Relaxed surfaces of NbS2 (P63/mmc)

Miller indices refer to the conventional cell with roughly a = 3.3 Å, c = 12.3 Å. A slab's termination, or an adsorbate's site, needn't be the most stable one. Unless it was free, the lattice is the bulk crystal's, which may come from another functional.

A (0001) slab (8 Nb and 16 S atoms), relaxed in r2SCAN+rVV10:
24
Lattice="3.3356 0 0 0 11.5806 0 0 0 24.0918" pbc="T T F"
S 1.668 0.979 7.399
S 0 3.875 7.388
S 1.668 6.77 7.399
S 0 9.665 7.388
Nb 0 1.96 8.956
Nb 1.668 4.845 8.955
Nb 0 7.75 8.956
Nb 1.668 10.635 8.955
S 1.668 0.978 10.507
S 0 3.874 10.518
S 1.668 6.769 10.507
S 0 9.664 10.518
S 0 1.916 13.574
S 1.668 4.812 13.584
S 0 7.707 13.574
S 1.668 10.602 13.584
Nb 1.668 0.946 15.137
Nb 0 3.83 15.135
Nb 1.668 6.736 15.137
Nb 0 9.621 15.135
S 0 1.915 16.704
S 1.668 4.811 16.692
S 0 7.706 16.704
S 1.668 10.601 16.692
